Relaxed structures from a DFT study of the reaction GeH4(g) → GeH3* + H* (dissociative adsorption; GeH3 goes to the Ge rest atom and H to the Ge adatom) at an adatom and the nearest rest atom (bare Ge and bare Ge) on clean Ge(111)-2×2 with adatoms

They can include metastable forms and reference structures, such as a clean host or a free molecule. Learned potentials proposed many of the starting structures, and made any amorphous part.

A slab (Ge100H16), relaxed in r2SCAN+rVV10 with the first 36 atoms held:
116
Lattice="13.8573 0 0 6.9286 12.0007 0 0 0 30" pbc="T T F"
H 0 0 6
H 6.929 0 6
H 3.464 2 6
H 10.393 2 6
H 6.929 4 6
H 13.857 4 6
H 3.464 6 6
H 10.393 6 6
H 6.929 8.001 6
H 13.857 8.001 6
H 10.393 10.001 6
H 17.322 10.001 6
Ge 0 0 7.54
Ge 6.929 0 7.54
Ge 3.464 2 7.54
Ge 10.393 2 7.54
Ge 6.929 4 7.54
Ge 13.857 4 7.54
Ge 3.464 6 7.54
Ge 10.393 6 7.54
Ge 6.929 8.001 7.54
Ge 13.857 8.001 7.54
Ge 10.393 10.001 7.54
Ge 17.322 10.001 7.54
Ge 2.309 0 8.357
Ge 9.238 0 8.357
Ge 5.774 2 8.357
Ge 12.703 2 8.357
Ge 2.309 4 8.357
Ge 9.238 4 8.357
Ge 5.774 6 8.357
Ge 12.703 6 8.357
Ge 9.238 8.001 8.357
Ge 16.167 8.001 8.357
Ge 5.774 10.001 8.357
Ge 12.703 10.001 8.357
Ge 2.302 0.009 10.808
Ge 5.78 1.999 10.759
Ge 12.701 2.001 10.807
Ge 9.24 4.006 10.806
Ge 16.159 3.993 10.809
Ge 5.782 6.004 10.809
Ge 12.699 5.997 10.76
Ge 9.234 7.999 10.808
Ge 16.164 8.003 10.807
Ge 12.71 9.998 10.809
Ge 19.629 10.006 10.76
Ge 16.169 11.996 10.807
Ge 4.63 0.02 11.59
Ge 8.063 2 11.594
Ge 4.631 3.978 11.589
Ge 11.562 4.023 11.608
Ge 14.986 5.999 11.6
Ge 4.632 8.023 11.598
Ge 11.559 7.978 11.6
Ge 8.057 10.002 11.601
Ge 18.491 11.977 11.609
Ge 15.004 2 11.662
Ge 8.088 6 11.658
Ge 15.016 9.999 11.656
Ge 4.663 0.059 14.044
Ge 8.059 2 14.034
Ge 4.664 3.939 14.044
Ge 14.975 2.001 14.135
Ge 11.58 4.052 14.052
Ge 8.1 6.02 14.129
Ge 14.917 5.99 14.057
Ge 11.583 7.915 14.055
Ge 18.512 8.089 14.054
Ge 7.991 10.013 14.057
Ge 15.03 9.981 14.126
Ge 18.509 11.952 14.052
Ge 17.317 6.009 14.467
Ge 10.387 9.989 14.478
Ge 10.417 2 14.604
Ge 3.44 1.999 14.939
Ge 6.956 4.003 14.942
Ge 13.885 11.993 14.936
Ge 13.848 0.007 15.028
Ge 13.848 3.994 15.029
Ge 10.39 5.986 15.019
Ge 6.93 7.995 14.998
Ge 13.858 8.007 14.999
Ge 17.319 10.015 15.019
Ge 17.276 6.034 16.866
Ge 10.349 9.99 16.877
Ge 10.375 2.009 16.963
Ge 7.01 4.055 17.447
Ge 13.937 11.956 17.437
Ge 3.391 2.007 17.452
Ge 13.692 4.087 17.536
Ge 10.527 5.957 17.523
Ge 13.757 7.84 17.507
Ge 6.832 8.17 17.506
Ge 17.456 10.063 17.522
Ge 20.622 11.922 17.535
Ge 5.782 2.004 17.837
Ge 5.621 6.043 18.035
Ge 16.204 7.95 18.016
Ge 9.277 8.064 18.025
Ge 12.552 9.966 18.042
Ge 16.146 4.159 18.056
Ge 9.216 11.855 18.069
Ge 9.369 0.161 18.252
Ge 12.498 2.002 18.257
Ge 9.371 3.853 18.256
Ge 12.679 5.994 18.754
Ge 19.609 10.013 18.752
Ge 17.299 6.034 19.479
Ge 10.374 9.974 19.493
H 5.961 2.053 19.779
Ge 10.398 2.003 19.94
H 6.539 0.047 21.116
Ge 6.591 1.565 21.158
H 8.016 2.103 21.219
H 5.686 2.131 22.243

A slab (Ge100H16), relaxed in r2SCAN+rVV10 with the first 36 atoms held:
116
Lattice="13.8573 0 0 6.9286 12.0007 0 0 0 30" pbc="T T F"
H 0 0 6
H 6.929 0 6
H 3.464 2 6
H 10.393 2 6
H 6.929 4 6
H 13.857 4 6
H 3.464 6 6
H 10.393 6 6
H 6.929 8.001 6
H 13.857 8.001 6
H 10.393 10.001 6
H 17.322 10.001 6
Ge 0 0 7.54
Ge 6.929 0 7.54
Ge 3.464 2 7.54
Ge 10.393 2 7.54
Ge 6.929 4 7.54
Ge 13.857 4 7.54
Ge 3.464 6 7.54
Ge 10.393 6 7.54
Ge 6.929 8.001 7.54
Ge 13.857 8.001 7.54
Ge 10.393 10.001 7.54
Ge 17.322 10.001 7.54
Ge 2.309 0 8.357
Ge 9.238 0 8.357
Ge 5.774 2 8.357
Ge 12.703 2 8.357
Ge 2.309 4 8.357
Ge 9.238 4 8.357
Ge 5.774 6 8.357
Ge 12.703 6 8.357
Ge 9.238 8.001 8.357
Ge 16.167 8.001 8.357
Ge 5.774 10.001 8.357
Ge 12.703 10.001 8.357
Ge 2.304 0.008 10.807
Ge 5.774 2 10.76
Ge 12.711 2 10.807
Ge 2.304 3.992 10.807
Ge 9.233 4.008 10.807
Ge 5.782 6 10.807
Ge 12.702 6 10.76
Ge 9.233 7.993 10.808
Ge 16.162 8.008 10.807
Ge 5.773 10 10.76
Ge 12.711 10 10.807
Ge 16.162 11.993 10.808
Ge 4.63 0.019 11.595
Ge 8.061 2 11.595
Ge 4.63 3.979 11.595
Ge 11.559 4.019 11.597
Ge 14.989 5.999 11.595
Ge 4.63 8.019 11.596
Ge 11.559 7.979 11.595
Ge 8.06 10 11.596
Ge 18.488 11.98 11.596
Ge 1.154 1.999 11.669
Ge 8.083 6 11.669
Ge 15.012 10 11.669
Ge 4.659 0.074 14.045
Ge 7.998 2.002 14.045
Ge 4.662 3.925 14.045
Ge 11.588 4.074 14.048
Ge 14.926 6.001 14.046
Ge 11.59 7.925 14.046
Ge 4.66 8.075 14.046
Ge 7.997 10.002 14.047
Ge 18.519 11.926 14.046
Ge 15.01 2.001 14.145
Ge 8.082 6.002 14.145
Ge 15.01 10.002 14.144
Ge 10.393 1.997 14.476
Ge 3.465 5.998 14.473
Ge 10.394 9.998 14.475
Ge 0.003 0.006 15.004
Ge 3.455 1.999 15
Ge 6.932 4.007 15.001
Ge 13.86 3.994 15.003
Ge 10.384 6 15.003
Ge 6.931 7.995 15.003
Ge 13.861 8.006 15
Ge 17.313 10 15
Ge 13.859 11.996 14.999
Ge 10.384 2.017 16.868
Ge 17.314 6.011 16.864
Ge 10.38 10.016 16.866
Ge 6.841 0.15 17.499
Ge 3.63 2.009 17.501
Ge 6.837 3.86 17.502
Ge 13.769 4.151 17.506
Ge 10.559 6.01 17.505
Ge 13.766 7.861 17.5
Ge 6.84 8.151 17.506
Ge 17.486 10.009 17.5
Ge 20.693 11.861 17.506
Ge 9.287 0.096 18.021
Ge 12.59 2.005 18.029
Ge 9.284 3.919 18.032
Ge 16.217 4.097 18.026
Ge 5.663 6.004 18.026
Ge 16.214 7.917 18.022
Ge 9.288 8.099 18.028
Ge 12.593 10.005 18.018
Ge 9.284 11.92 18.031
Ge 5.771 2.003 18.759
Ge 12.701 6.006 18.762
Ge 19.624 10.004 18.763
Ge 10.385 2 19.461
Ge 17.317 6.007 19.457
Ge 10.396 10.006 19.459
H 15.232 9.694 20.196
H 13.974 11.744 20.83
Ge 14.622 10.472 21.359
H 13.573 9.603 22.038
H 15.72 10.829 22.35
